Relaxed structures from a DFT study of O at the coincidence interface of Rh(111) with TiN(001)

They can include metastable forms and reference structures, such as a clean host or a free molecule. Learned potentials proposed many of the starting structures, and made any amorphous part.

A periodic cell (N44ORh95Ti44), relaxed in r2SCAN with the first 38 atoms held:
184
Lattice="-2.6874 9.3093 0 -10.7495 0 0 0.4083 1.3822 21.9983" pbc="T T T"
N -6.881 10.196 18.382
Ti -6.222 1.343 18.542
N -8.317 1.757 18.542
N -1.761 2.547 18.546
Ti -3.831 2.932 18.534
N -5.904 3.469 18.491
Ti -7.936 3.831 18.547
N -10.029 4.297 18.529
N -3.457 5.067 18.523
Ti -5.543 5.539 18.524
N -7.606 6.022 18.494
N -11.761 6.814 18.474
N -5.158 7.612 18.507
Ti -7.256 8.15 18.543
N -9.307 8.539 18.509
Ti -4.852 9.744 18.547
Ti -10.439 2.173 18.62
Ti -1.404 4.754 18.635
Ti -9.648 6.369 18.592
Ti -3.11 7.27 18.577
Ti -11.348 8.917 18.623
N -2.752 9.334 18.558
Rh -2.211 2.111 20.636
Rh -3.568 4.478 20.612
Rh -7.611 6.613 20.608
Rh -4.902 6.829 20.635
Rh -8.946 8.991 20.632
Rh -7.676 2.021 20.659
Rh -6.253 4.283 20.658
Rh -3.489 9.085 20.696
Rh -4.891 2.052 20.825
Rh -9.053 4.38 20.77
Rh -6.227 9.084 20.819
Rh -2.175 6.724 20.885
Rh -10.283 2.064 21.022
Rh -0.878 4.394 21.004
Rh -10.323 6.718 20.964
Rh -11.631 9.037 21.001
Rh -6.687 4.55 0.9
Rh -8.046 6.873 0.943
Rh -8.046 2.233 0.956
Rh -5.342 2.243 0.96
Rh -2.686 2.247 1.027
Rh -9.364 4.57 1.044
Rh -4.016 4.598 0.957
Rh -5.339 6.921 0.978
Rh -9.398 9.201 0.962
Rh -6.689 9.23 0.995
Rh -1.302 4.561 1.15
Rh -10.697 6.91 1.118
Rh -2.656 6.887 1.101
Rh -12.036 9.236 1.14
Rh -4.017 9.221 1.06
Rh -10.698 2.242 1.156
Rh -5.36 3.799 3.136
Rh -6.691 1.476 3.178
Rh -4.03 1.472 3.177
Rh -1.331 1.475 3.24
Rh -8.016 3.801 3.19
Rh -2.688 3.803 3.218
Rh -9.352 6.129 3.242
Rh -6.699 6.116 3.15
Rh -4.03 6.125 3.192
Rh -8.052 8.447 3.19
Rh -5.371 8.448 3.193
Rh -2.656 8.451 3.243
Rh -9.343 1.48 3.275
Rh -10.692 3.808 3.276
Rh -12.048 6.129 3.269
Rh -10.697 8.461 3.271
Rh -10.71 0.708 5.402
Rh -5.376 0.704 5.411
Rh -2.685 0.699 5.367
Rh -6.706 3.029 5.423
Rh -4.032 3.03 5.367
Rh -1.313 3.035 5.388
Rh -8.041 5.36 5.445
Rh -5.379 5.364 5.365
Rh -2.654 5.358 5.372
Rh -12.047 7.696 5.444
Rh -6.731 7.693 5.383
Rh -4.018 7.682 5.359
Rh -8.016 0.707 5.48
Rh -9.354 3.041 5.457
Rh -10.701 5.377 5.469
Rh -9.377 7.69 5.495
Rh -10.725 2.265 7.545
Rh -2.665 2.286 7.522
Rh -4.002 4.605 7.495
Rh -5.36 6.932 7.513
Rh -2.657 6.901 7.527
Rh -4.012 9.237 7.504
Rh -5.366 2.263 7.583
Rh -6.704 4.582 7.607
Rh -1.31 4.619 7.567
Rh -12.066 9.241 7.615
Rh -6.722 9.257 7.551
Rh -8.006 2.27 7.724
Rh -9.366 4.62 7.72
Rh -8.053 6.915 7.681
Rh -10.748 6.93 7.752
Rh -9.372 9.228 7.783
Rh -3.963 1.517 9.712
Rh -1.316 1.477 9.728
Rh -10.756 3.764 9.733
Rh -5.299 3.826 9.734
Rh -2.601 3.793 9.714
Rh -4.075 6.224 9.654
Rh -5.362 8.484 9.687
Rh -2.704 8.482 9.728
Rh -9.447 1.483 9.79
Rh -6.655 6.133 9.77
Rh -7.977 8.428 10.005
Rh -10.84 8.5 10.014
Rh -6.64 1.473 10.074
Rh -8.043 3.82 10.086
Rh -9.527 6.134 10.098
O -2.348 5.694 10.516
Ti -11.87 6.737 11.853
Ti -1.725 2.596 12.01
Ti -3.434 5.065 12.004
Ti -5.123 7.57 12.009
Ti -4.138 0.815 12.079
Ti -8.366 1.747 12.111
Ti -5.867 3.407 12.105
Ti -10.07 4.245 12.112
Ti -7.592 5.95 12.108
N -11.393 8.853 12.142
Ti -2.746 9.413 12.071
N -6.278 1.311 12.183
N -7.97 3.835 12.205
N -9.721 6.354 12.177
N -7.258 8.064 12.165
Ti -9.355 8.482 12.155
N -10.422 2.159 12.318
N -3.802 2.985 12.309
N -5.51 5.508 12.292
N -3.099 7.255 12.341
N -4.791 9.758 12.293
N -1.323 4.634 12.396
N -6.874 10.179 14.243
Ti -6.276 1.308 14.283
N -8.341 1.718 14.268
Ti -10.419 2.146 14.334
N -1.736 2.561 14.323
Ti -3.795 2.982 14.289
N -5.892 3.414 14.268
Ti -7.974 3.851 14.312
N -10.043 4.261 14.303
Ti -1.368 4.7 14.325
N -3.445 5.1 14.306
Ti -5.513 5.536 14.297
N -7.613 5.958 14.256
Ti -9.713 6.372 14.284
N -11.763 6.8 14.262
Ti -3.072 7.237 14.286
N -5.163 7.644 14.275
Ti -7.248 8.066 14.282
N -9.328 8.491 14.25
Ti -11.406 8.883 14.292
N -2.715 9.34 14.289
Ti -4.783 9.744 14.292
N -6.268 1.317 16.41
Ti -8.344 1.727 16.407
Ti -1.737 2.568 16.446
N -3.817 2.996 16.436
Ti -5.899 3.441 16.384
N -7.973 3.853 16.431
Ti -10.045 4.269 16.441
Ti -3.446 5.1 16.447
N -5.526 5.537 16.435
Ti -7.611 5.995 16.386
N -9.686 6.394 16.427
Ti -11.759 6.811 16.448
Ti -5.161 7.63 16.407
N -7.241 8.081 16.413
Ti -9.324 8.518 16.372
N -11.396 8.927 16.442
Ti -2.716 9.343 16.434
N -4.794 9.758 16.441
Ti -6.87 10.177 16.359
N -10.414 2.15 16.482
N -1.372 4.684 16.486
N -3.083 7.22 16.46

A periodic cell (N44ORh95Ti44), relaxed in r2SCAN with the first 38 atoms held:
184
Lattice="-2.6874 9.3093 0 -10.7495 0 0 0.4083 1.3822 21.9983" pbc="T T T"
N -6.881 10.196 18.382
Ti -6.222 1.343 18.542
N -8.317 1.757 18.542
N -1.761 2.547 18.546
Ti -3.831 2.932 18.534
N -5.904 3.469 18.491
Ti -7.936 3.831 18.547
N -10.029 4.297 18.529
N -3.457 5.067 18.523
Ti -5.543 5.539 18.524
N -7.606 6.022 18.494
N -11.761 6.814 18.474
N -5.158 7.612 18.507
Ti -7.256 8.15 18.543
N -9.307 8.539 18.509
Ti -4.852 9.744 18.547
Ti -10.439 2.173 18.62
Ti -1.404 4.754 18.635
Ti -9.648 6.369 18.592
Ti -3.11 7.27 18.577
Ti -11.348 8.917 18.623
N -2.752 9.334 18.558
Rh -2.211 2.111 20.636
Rh -3.568 4.478 20.612
Rh -7.611 6.613 20.608
Rh -4.902 6.829 20.635
Rh -8.946 8.991 20.632
Rh -7.676 2.021 20.659
Rh -6.253 4.283 20.658
Rh -3.489 9.085 20.696
Rh -4.891 2.052 20.825
Rh -9.053 4.38 20.77
Rh -6.227 9.084 20.819
Rh -2.175 6.724 20.885
Rh -10.283 2.064 21.022
Rh -0.878 4.394 21.004
Rh -10.323 6.718 20.964
Rh -11.631 9.037 21.001
Rh -6.67 4.541 0.901
Rh -8.026 6.864 0.95
Rh -8.03 2.225 0.959
Rh -5.325 2.237 0.958
Rh -2.669 2.238 1.027
Rh -9.347 4.562 1.042
Rh -3.998 4.59 0.965
Rh -5.325 6.908 0.981
Rh -9.384 9.194 0.959
Rh -6.67 9.226 0.988
Rh -10.679 6.904 1.114
Rh -2.641 6.879 1.108
Rh -12.021 9.227 1.141
Rh -4.001 9.205 1.06
Rh -10.68 2.233 1.153
Rh -1.284 4.552 1.151
Rh -5.335 3.782 3.14
Rh -6.664 1.46 3.181
Rh -4.004 1.456 3.176
Rh -1.305 1.457 3.233
Rh -7.989 3.787 3.191
Rh -2.661 3.782 3.216
Rh -9.329 6.116 3.241
Rh -6.683 6.1 3.162
Rh -4.006 6.105 3.199
Rh -8.017 8.437 3.185
Rh -5.35 8.438 3.191
Rh -9.317 1.469 3.276
Rh -10.665 3.79 3.277
Rh -12.022 6.113 3.264
Rh -10.666 8.446 3.268
Rh -2.633 8.443 3.253
Rh -10.678 0.688 5.403
Rh -5.341 0.684 5.416
Rh -2.647 0.676 5.369
Rh -6.674 3.01 5.428
Rh -4.004 3.015 5.371
Rh -1.272 3.016 5.381
Rh -5.35 5.343 5.373
Rh -2.634 5.336 5.368
Rh -12.01 7.676 5.431
Rh -6.689 7.668 5.394
Rh -3.983 7.655 5.366
Rh -7.983 0.688 5.476
Rh -9.322 3.027 5.468
Rh -8.005 5.337 5.457
Rh -10.663 5.353 5.463
Rh -9.334 7.669 5.493
Rh -2.615 2.245 7.497
Rh -3.959 4.571 7.514
Rh -1.264 4.555 7.542
Rh -5.33 6.907 7.518
Rh -2.625 6.881 7.513
Rh -3.969 9.226 7.527
Rh -5.323 2.234 7.592
Rh -10.676 2.27 7.569
Rh -6.668 4.557 7.628
Rh -12.024 9.225 7.597
Rh -6.674 9.23 7.562
Rh -7.972 2.259 7.72
Rh -10.674 6.907 7.69
Rh -8.005 6.877 7.707
Rh -9.352 4.567 7.775
Rh -9.325 9.213 7.777
Rh -1.196 1.409 9.694
Rh -3.905 1.47 9.719
Rh -5.235 3.798 9.75
Rh -2.629 3.845 9.689
Rh -12.084 6.116 9.731
Rh -3.981 6.114 9.696
Rh -5.282 8.448 9.704
Rh -2.646 8.41 9.739
Rh -9.36 1.442 9.756
Rh -6.607 6.092 9.805
Rh -7.894 8.409 10.034
Rh -10.77 8.472 10.018
Rh -6.597 1.447 10.077
Rh -8.034 3.776 10.064
Rh -9.411 6.132 10.052
O -0.847 3.26 10.491
Ti -10.206 4.201 11.851
Ti -1.783 2.59 12.037
Ti -3.462 5.084 11.974
Ti -5.143 7.564 12.039
Ti -4.154 0.837 12.083
Ti -8.381 1.751 12.109
Ti -5.873 3.414 12.113
Ti -7.649 5.927 12.114
Ti -11.819 6.848 12.098
Ti -2.757 9.416 12.05
N -6.288 1.318 12.19
N -8.036 3.843 12.173
N -9.71 6.312 12.163
N -7.276 8.074 12.164
Ti -9.339 8.531 12.164
N -11.396 8.911 12.177
N -3.829 2.991 12.308
N -5.54 5.512 12.282
N -3.104 7.224 12.305
N -4.804 9.769 12.295
N -10.414 2.143 12.354
N -1.42 4.739 12.367
N -6.884 10.188 14.248
Ti -6.283 1.328 14.295
N -8.353 1.73 14.278
Ti -10.427 2.172 14.329
N -1.754 2.575 14.31
Ti -3.81 3.002 14.301
N -5.915 3.423 14.262
Ti -8.019 3.853 14.291
N -10.072 4.271 14.273
Ti -1.382 4.722 14.306
N -3.465 5.113 14.317
Ti -5.544 5.532 14.294
N -7.63 5.958 14.254
Ti -9.706 6.343 14.278
N -11.772 6.816 14.279
Ti -3.105 7.228 14.3
N -5.178 7.646 14.266
Ti -7.255 8.071 14.281
N -9.334 8.497 14.255
Ti -11.417 8.918 14.312
N -2.727 9.344 14.291
Ti -4.788 9.752 14.293
N -6.274 1.321 16.414
Ti -8.351 1.732 16.412
Ti -1.746 2.576 16.445
N -3.824 3 16.436
Ti -5.908 3.446 16.38
N -7.986 3.857 16.425
Ti -3.45 5.102 16.446
N -5.535 5.54 16.433
Ti -7.626 5.996 16.385
N -9.69 6.394 16.427
Ti -11.763 6.815 16.432
Ti -5.167 7.631 16.401
N -7.248 8.084 16.411
Ti -9.328 8.521 16.371
Ti -2.724 9.349 16.435
N -4.8 9.762 16.44
Ti -6.877 10.183 16.359
N -10.422 2.156 16.483
Ti -10.058 4.273 16.452
N -1.379 4.686 16.482
N -3.092 7.227 16.46
N -11.402 8.935 16.451

A periodic cell (N44ORh96Ti44), relaxed in r2SCAN with the first 38 atoms held:
185
Lattice="-2.6874 9.3093 0 -10.7495 0 0 0.4083 1.3822 21.9983" pbc="T T T"
N -6.881 10.196 18.382
Ti -6.222 1.343 18.542
N -8.317 1.757 18.542
N -1.761 2.547 18.546
Ti -3.831 2.932 18.534
N -5.904 3.469 18.491
Ti -7.936 3.831 18.547
N -10.029 4.297 18.529
N -3.457 5.067 18.523
Ti -5.543 5.539 18.524
N -7.606 6.022 18.494
N -11.761 6.814 18.474
N -5.158 7.612 18.507
Ti -7.256 8.15 18.543
N -9.307 8.539 18.509
Ti -4.852 9.744 18.547
Ti -10.439 2.173 18.62
Ti -1.404 4.754 18.635
Ti -9.648 6.369 18.592
Ti -3.11 7.27 18.577
Ti -11.348 8.917 18.623
N -2.752 9.334 18.558
Rh -2.211 2.111 20.636
Rh -3.568 4.478 20.612
Rh -7.611 6.613 20.608
Rh -4.902 6.829 20.635
Rh -8.946 8.991 20.632
Rh -7.676 2.021 20.659
Rh -6.253 4.283 20.658
Rh -3.489 9.085 20.696
Rh -4.891 2.052 20.825
Rh -9.053 4.38 20.77
Rh -6.227 9.084 20.819
Rh -2.175 6.724 20.885
Rh -10.283 2.064 21.022
Rh -0.878 4.394 21.004
Rh -10.323 6.718 20.964
Rh -11.631 9.037 21.001
Rh -8.037 2.221 0.945
Rh -5.333 2.233 0.943
Rh -6.678 4.538 0.888
Rh -4.006 4.589 0.946
Rh -8.036 6.862 0.933
Rh -9.39 9.189 0.949
Rh -2.676 2.234 1.013
Rh -9.353 4.561 1.032
Rh -5.328 6.908 0.964
Rh -6.677 9.222 0.977
Rh -4.008 9.202 1.046
Rh -10.686 2.23 1.142
Rh -1.29 4.551 1.136
Rh -10.684 6.899 1.104
Rh -2.647 6.874 1.091
Rh -12.025 9.223 1.13
Rh -5.346 3.787 3.096
Rh -6.687 6.103 3.132
Rh -4.017 1.448 3.152
Rh -1.316 1.446 3.212
Rh -6.673 1.455 3.156
Rh -8.001 3.787 3.165
Rh -2.675 3.772 3.181
Rh -12.031 6.107 3.247
Rh -9.338 6.113 3.227
Rh -4.018 6.107 3.175
Rh -8.027 8.43 3.169
Rh -5.359 8.432 3.175
Rh -2.643 8.431 3.226
Rh -9.328 1.462 3.254
Rh -10.677 3.786 3.255
Rh -10.677 8.441 3.252
Rh -2.67 0.675 5.34
Rh -4.029 3.014 5.32
Rh -1.302 3.008 5.346
Rh -5.361 5.339 5.342
Rh -2.646 5.311 5.33
Rh -3.992 7.644 5.341
Rh -10.69 0.682 5.37
Rh -7.991 0.688 5.442
Rh -5.361 0.676 5.39
Rh -9.324 3.023 5.421
Rh -6.67 3.018 5.358
Rh -10.68 5.348 5.438
Rh -8.018 5.335 5.426
Rh -12.028 7.656 5.401
Rh -6.706 7.662 5.367
Rh -9.353 7.662 5.473
Rh -10.699 2.239 7.503
Rh -5.348 2.231 7.546
Rh -2.66 2.239 7.456
Rh -1.299 4.549 7.508
Rh -3.997 4.566 7.469
Rh -5.347 6.905 7.494
Rh -2.642 6.857 7.488
Rh -12.046 9.212 7.543
Rh -6.7 9.222 7.53
Rh -3.989 9.205 7.474
Rh -7.961 2.26 7.627
Rh -6.681 4.553 7.586
Rh -9.338 4.577 7.693
Rh -10.695 6.903 7.676
Rh -8.02 6.88 7.671
Rh -9.343 9.206 7.757
Rh -9.213 1.541 9.649
Rh -1.432 1.546 9.606
Rh -2.666 8.239 9.623
Rh -3.968 1.468 9.684
Rh -10.762 3.764 9.737
Rh -5.285 3.787 9.713
Rh -2.661 3.78 9.69
Rh -4.015 6.073 9.678
Rh -5.325 8.437 9.684
Rh -12.108 6.043 9.759
Rh -6.621 6.092 9.767
Rh -10.763 8.447 9.959
Rh -7.93 8.392 10.021
Rh -6.608 1.432 10.096
Rh -8 3.808 10.09
Rh -9.411 6.121 10.086
O -2.657 9.939 10.559
Ti -1.734 2.629 12.049
Ti -3.444 5.083 11.963
Ti -5.132 7.573 11.991
Ti -4.119 0.825 12.082
Ti -8.403 1.749 12.121
Ti -5.877 3.416 12.109
Ti -10.086 4.266 12.088
Ti -7.605 5.962 12.116
Ti -11.801 6.838 12.111
N -6.285 1.326 12.198
N -7.981 3.844 12.211
N -9.689 6.368 12.201
N -7.26 8.079 12.169
Ti -9.355 8.522 12.159
N -11.41 8.917 12.211
N -3.805 2.993 12.31
N -1.391 4.69 12.343
N -5.52 5.512 12.301
N -3.093 7.224 12.331
Ti -2.762 9.322 12.337
N -4.795 9.746 12.328
N -10.434 2.213 12.415
Ti -6.271 1.324 14.287
N -8.347 1.736 14.297
N -1.75 2.581 14.331
Ti -3.805 3.006 14.295
N -5.901 3.424 14.272
Ti -7.98 3.852 14.319
N -10.058 4.289 14.308
Ti -1.385 4.714 14.322
N -3.455 5.107 14.322
Ti -5.532 5.542 14.299
N -7.613 5.966 14.265
Ti -9.691 6.369 14.311
N -11.764 6.813 14.291
Ti -3.105 7.192 14.346
N -5.173 7.645 14.291
Ti -7.249 8.076 14.292
N -9.326 8.504 14.263
Ti -11.39 8.916 14.345
Ti -4.82 9.756 14.33
N -6.881 10.193 14.252
Ti -10.433 2.218 14.363
N -2.726 9.347 14.374
N -6.271 1.324 16.415
Ti -8.348 1.736 16.425
N -3.822 3.001 16.442
Ti -5.902 3.445 16.391
N -7.977 3.861 16.438
N -5.531 5.54 16.441
Ti -7.614 5.999 16.396
N -9.684 6.4 16.441
Ti -11.758 6.813 16.442
Ti -5.168 7.633 16.417
N -7.244 8.086 16.42
Ti -9.323 8.524 16.384
Ti -2.722 9.351 16.435
Ti -6.875 10.186 16.366
N -10.418 2.16 16.504
Ti -1.748 2.582 16.456
Ti -10.049 4.283 16.456
N -1.377 4.69 16.49
Ti -3.449 5.102 16.455
N -3.09 7.223 16.474
N -11.395 8.937 16.473
N -4.802 9.765 16.459

A periodic cell (N44ORh95Ti44), relaxed in r2SCAN with the first 38 atoms held:
184
Lattice="-2.6874 9.3093 0 -10.7495 0 0 0.4083 1.3822 21.9983" pbc="T T T"
N -6.881 10.196 18.382
Ti -6.222 1.343 18.542
N -8.317 1.757 18.542
N -1.761 2.547 18.546
Ti -3.831 2.932 18.534
N -5.904 3.469 18.491
Ti -7.936 3.831 18.547
N -10.029 4.297 18.529
N -3.457 5.067 18.523
Ti -5.543 5.539 18.524
N -7.606 6.022 18.494
N -11.761 6.814 18.474
N -5.158 7.612 18.507
Ti -7.256 8.15 18.543
N -9.307 8.539 18.509
Ti -4.852 9.744 18.547
Ti -10.439 2.173 18.62
Ti -1.404 4.754 18.635
Ti -9.648 6.369 18.592
Ti -3.11 7.27 18.577
Ti -11.348 8.917 18.623
N -2.752 9.334 18.558
Rh -2.211 2.111 20.636
Rh -3.568 4.478 20.612
Rh -7.611 6.613 20.608
Rh -4.902 6.829 20.635
Rh -8.946 8.991 20.632
Rh -7.676 2.021 20.659
Rh -6.253 4.283 20.658
Rh -3.489 9.085 20.696
Rh -4.891 2.052 20.825
Rh -9.053 4.38 20.77
Rh -6.227 9.084 20.819
Rh -2.175 6.724 20.885
Rh -10.283 2.064 21.022
Rh -0.878 4.394 21.004
Rh -10.323 6.718 20.964
Rh -11.631 9.037 21.001
Rh -6.691 4.522 0.901
Rh -8.05 6.847 0.938
Rh -8.049 2.204 0.965
Rh -5.348 2.221 0.962
Rh -2.688 2.224 1.02
Rh -9.369 4.543 1.044
Rh -4.019 4.574 0.958
Rh -5.344 6.894 0.973
Rh -9.406 9.177 0.952
Rh -6.694 9.209 0.991
Rh -10.702 6.885 1.119
Rh -2.659 6.863 1.101
Rh -12.043 9.211 1.146
Rh -4.02 9.193 1.053
Rh -10.701 2.216 1.16
Rh -1.304 4.538 1.151
Rh -5.364 3.765 3.143
Rh -6.706 6.078 3.142
Rh -6.689 1.428 3.183
Rh -4.029 1.429 3.167
Rh -1.34 1.429 3.236
Rh -8.022 3.759 3.189
Rh -2.69 3.76 3.215
Rh -9.357 6.089 3.241
Rh -4.036 6.091 3.193
Rh -8.046 8.404 3.179
Rh -5.378 8.414 3.19
Rh -2.665 8.412 3.246
Rh -9.353 1.438 3.29
Rh -10.698 3.766 3.277
Rh -12.055 6.091 3.271
Rh -10.698 8.419 3.27
Rh -5.383 5.296 5.348
Rh -5.371 0.638 5.408
Rh -2.686 0.639 5.379
Rh -10.718 0.657 5.405
Rh -6.709 2.967 5.415
Rh -4.036 2.964 5.356
Rh -1.319 2.98 5.387
Rh -8.046 5.306 5.439
Rh -2.671 5.304 5.372
Rh -12.054 7.649 5.444
Rh -6.727 7.636 5.39
Rh -4.022 7.627 5.368
Rh -8.013 0.656 5.471
Rh -9.364 2.99 5.469
Rh -10.709 5.323 5.465
Rh -9.376 7.634 5.486
Rh -2.675 2.191 7.515
Rh -4.024 4.541 7.49
Rh -1.336 4.529 7.543
Rh -5.39 6.869 7.505
Rh -2.689 6.852 7.531
Rh -4.031 9.173 7.53
Rh -10.743 2.206 7.566
Rh -5.373 2.184 7.559
Rh -6.713 4.507 7.579
Rh -12.068 9.196 7.602
Rh -6.692 9.171 7.605
Rh -8.014 2.207 7.728
Rh -9.371 4.548 7.715
Rh -10.73 6.881 7.704
Rh -8.043 6.858 7.691
Rh -9.36 9.173 7.768
Rh -3.981 1.442 9.687
Rh -5.319 3.724 9.718
Rh -2.696 3.761 9.718
Rh -6.707 5.987 9.736
Rh -4.102 6.012 9.667
Rh -2.7 8.463 9.715
Rh -9.46 1.417 9.781
Rh -1.348 1.45 9.751
Rh -10.832 3.723 9.768
Rh -1.416 6.046 9.783
Rh -7.841 8.346 10.033
Rh -10.839 8.423 9.975
Rh -6.648 1.373 10.067
Rh -8.083 3.717 10.087
Rh -9.453 6.096 10.093
O -4.564 7.886 10.271
Ti -1.727 2.648 12.004
Ti -3.425 5.102 12.026
Ti -5.125 7.601 11.982
Ti -4.134 0.876 12.103
Ti -8.367 1.758 12.108
Ti -5.877 3.441 12.087
Ti -10.072 4.274 12.108
Ti -7.598 5.977 12.132
Ti -11.805 6.853 12.071
N -7.214 8.095 12.13
Ti -9.327 8.539 12.123
Ti -2.74 9.449 12.139
N -6.271 1.337 12.18
N -7.969 3.865 12.206
N -9.677 6.382 12.198
N -11.384 8.925 12.175
N -4.787 9.793 12.24
N -10.419 2.187 12.324
N -3.803 3.017 12.303
N -1.377 4.713 12.34
N -5.514 5.537 12.299
N -3.07 7.215 12.363
N -4.179 0.898 14.239
N -9.314 8.515 14.244
Ti -6.268 1.331 14.284
N -8.338 1.744 14.274
Ti -10.421 2.179 14.338
N -1.737 2.589 14.311
Ti -3.799 3.009 14.29
N -5.893 3.436 14.268
Ti -7.976 3.857 14.312
N -10.048 4.289 14.291
Ti -1.374 4.722 14.316
N -3.444 5.121 14.316
Ti -5.52 5.552 14.298
N -7.605 5.977 14.263
Ti -9.685 6.391 14.295
N -11.754 6.823 14.286
Ti -3.079 7.24 14.304
N -5.158 7.666 14.277
Ti -7.232 8.092 14.281
Ti -11.393 8.926 14.311
N -2.713 9.363 14.291
Ti -4.781 9.785 14.291
N -6.266 1.329 16.41
Ti -8.342 1.736 16.412
Ti -1.738 2.584 16.445
N -3.816 3.007 16.436
Ti -5.898 3.451 16.388
N -7.972 3.863 16.432
Ti -10.048 4.278 16.44
Ti -3.442 5.108 16.447
N -5.525 5.548 16.438
Ti -7.61 6.007 16.387
N -9.68 6.405 16.431
Ti -11.752 6.823 16.442
Ti -5.16 7.643 16.405
N -7.237 8.092 16.41
Ti -9.316 8.531 16.375
Ti -2.72 9.357 16.426
N -4.792 9.769 16.436
Ti -6.864 10.189 16.352
N -10.413 2.163 16.483
N -1.371 4.693 16.482
N -3.084 7.234 16.466
N -11.392 8.941 16.452

A periodic cell (N44ORh95Ti44), relaxed in r2SCAN with the first 38 atoms held:
184
Lattice="-2.6874 9.3093 0 -10.7495 0 0 0.4083 1.3822 21.9983" pbc="T T T"
N -6.881 10.196 18.382
Ti -6.222 1.343 18.542
N -8.317 1.757 18.542
N -1.761 2.547 18.546
Ti -3.831 2.932 18.534
N -5.904 3.469 18.491
Ti -7.936 3.831 18.547
N -10.029 4.297 18.529
N -3.457 5.067 18.523
Ti -5.543 5.539 18.524
N -7.606 6.022 18.494
N -11.761 6.814 18.474
N -5.158 7.612 18.507
Ti -7.256 8.15 18.543
N -9.307 8.539 18.509
Ti -4.852 9.744 18.547
Ti -10.439 2.173 18.62
Ti -1.404 4.754 18.635
Ti -9.648 6.369 18.592
Ti -3.11 7.27 18.577
Ti -11.348 8.917 18.623
N -2.752 9.334 18.558
Rh -2.211 2.111 20.636
Rh -3.568 4.478 20.612
Rh -7.611 6.613 20.608
Rh -4.902 6.829 20.635
Rh -8.946 8.991 20.632
Rh -7.676 2.021 20.659
Rh -6.253 4.283 20.658
Rh -3.489 9.085 20.696
Rh -4.891 2.052 20.825
Rh -9.053 4.38 20.77
Rh -6.227 9.084 20.819
Rh -2.175 6.724 20.885
Rh -10.283 2.064 21.022
Rh -0.878 4.394 21.004
Rh -10.323 6.718 20.964
Rh -11.631 9.037 21.001
Rh -6.693 4.533 0.9
Rh -8.053 6.861 0.944
Rh -8.052 2.217 0.957
Rh -5.349 2.229 0.959
Rh -2.689 2.233 1.023
Rh -9.369 4.556 1.047
Rh -4.02 4.583 0.956
Rh -5.345 6.903 0.974
Rh -9.406 9.185 0.958
Rh -6.693 9.218 0.986
Rh -10.702 6.891 1.127
Rh -2.66 6.87 1.104
Rh -12.043 9.218 1.145
Rh -4.02 9.202 1.053
Rh -10.702 2.226 1.156
Rh -1.306 4.545 1.154
Rh -5.371 3.772 3.138
Rh -6.706 6.09 3.141
Rh -4.037 1.449 3.168
Rh -1.338 1.443 3.233
Rh -6.699 1.451 3.177
Rh -8.023 3.773 3.192
Rh -2.697 3.772 3.217
Rh -4.041 6.099 3.193
Rh -8.051 8.431 3.189
Rh -5.38 8.427 3.183
Rh -2.665 8.426 3.247
Rh -9.351 1.454 3.28
Rh -10.698 3.778 3.279
Rh -12.06 6.101 3.276
Rh -9.353 6.102 3.256
Rh -10.701 8.436 3.272
Rh -10.723 0.674 5.406
Rh -5.389 0.669 5.402
Rh -2.695 0.659 5.36
Rh -6.716 2.99 5.437
Rh -4.051 2.993 5.365
Rh -1.325 2.995 5.385
Rh -5.393 5.315 5.357
Rh -2.673 5.318 5.373
Rh -6.738 7.645 5.373
Rh -4.023 7.641 5.363
Rh -12.056 7.664 5.443
Rh -8.029 0.671 5.489
Rh -9.365 3.005 5.469
Rh -10.711 5.336 5.464
Rh -8.05 5.318 5.45
Rh -9.387 7.655 5.495
Rh -2.697 2.212 7.498
Rh -4.053 4.545 7.488
Rh -1.344 4.535 7.545
Rh -5.398 6.875 7.492
Rh -2.697 6.861 7.533
Rh -6.738 9.205 7.532
Rh -4.026 9.187 7.509
Rh -10.742 2.223 7.562
Rh -5.384 2.239 7.626
Rh -12.087 9.207 7.625
Rh -8.012 2.231 7.733
Rh -6.701 4.52 7.655
Rh -9.368 4.557 7.723
Rh -10.735 6.894 7.698
Rh -8.067 6.87 7.675
Rh -9.383 9.2 7.782
Rh -3.98 1.417 9.677
Rh -1.336 1.431 9.739
Rh -2.69 3.734 9.695
Rh -4.081 6.099 9.654
Rh -1.415 6.073 9.749
Rh -5.369 8.421 9.684
Rh -9.465 1.436 9.799
Rh -10.842 3.739 9.758
Rh -6.697 6.086 9.753
Rh -2.741 8.398 9.757
Rh -7.969 8.385 10.01
Rh -10.848 8.456 10.044
Rh -6.636 1.428 10.059
Rh -8.044 3.757 10.08
Rh -9.461 6.103 10.09
O -4.485 4.305 10.524
Ti -5.782 3.473 11.901
Ti -1.728 2.62 11.988
Ti -3.436 5.075 12.006
Ti -5.112 7.59 11.996
Ti -4.126 0.838 12.09
Ti -8.343 1.774 12.102
Ti -10.083 4.27 12.098
Ti -7.6 5.966 12.118
Ti -11.804 6.84 12.088
Ti -2.735 9.448 12.074
N -6.258 1.37 12.154
N -7.929 3.852 12.177
N -9.676 6.377 12.2
N -7.246 8.083 12.171
Ti -9.332 8.514 12.16
N -11.375 8.918 12.172
N -10.414 2.187 12.314
N -1.38 4.699 12.332
N -5.548 5.568 12.343
N -3.083 7.22 12.301
N -4.779 9.771 12.289
N -3.774 2.924 12.373
N -5.889 3.429 14.239
Ti -6.262 1.353 14.267
N -8.332 1.741 14.265
Ti -10.412 2.173 14.327
N -1.729 2.578 14.326
Ti -3.799 2.984 14.297
Ti -7.954 3.851 14.289
N -10.045 4.28 14.281
Ti -1.379 4.709 14.313
N -3.444 5.115 14.306
Ti -5.525 5.535 14.3
N -7.61 5.971 14.27
Ti -9.689 6.373 14.302
N -11.759 6.818 14.275
Ti -3.09 7.243 14.293
N -5.158 7.659 14.279
Ti -7.233 8.082 14.287
N -9.316 8.513 14.254
Ti -11.397 8.927 14.306
N -2.709 9.356 14.283
Ti -4.772 9.769 14.295
N -6.867 10.186 14.255
N -6.265 1.328 16.405
Ti -8.338 1.737 16.406
Ti -1.734 2.58 16.449
N -3.816 3.003 16.443
Ti -5.898 3.447 16.397
N -7.969 3.86 16.424
Ti -10.046 4.276 16.434
Ti -3.439 5.106 16.447
N -5.525 5.543 16.439
Ti -7.613 6 16.392
N -9.681 6.401 16.433
Ti -11.756 6.818 16.431
Ti -5.157 7.638 16.409
N -7.238 8.088 16.416
Ti -9.32 8.528 16.372
N -11.393 8.939 16.446
Ti -2.715 9.353 16.431
N -4.79 9.764 16.442
Ti -6.869 10.185 16.361
N -10.411 2.159 16.479
N -1.371 4.69 16.479
N -3.083 7.229 16.457
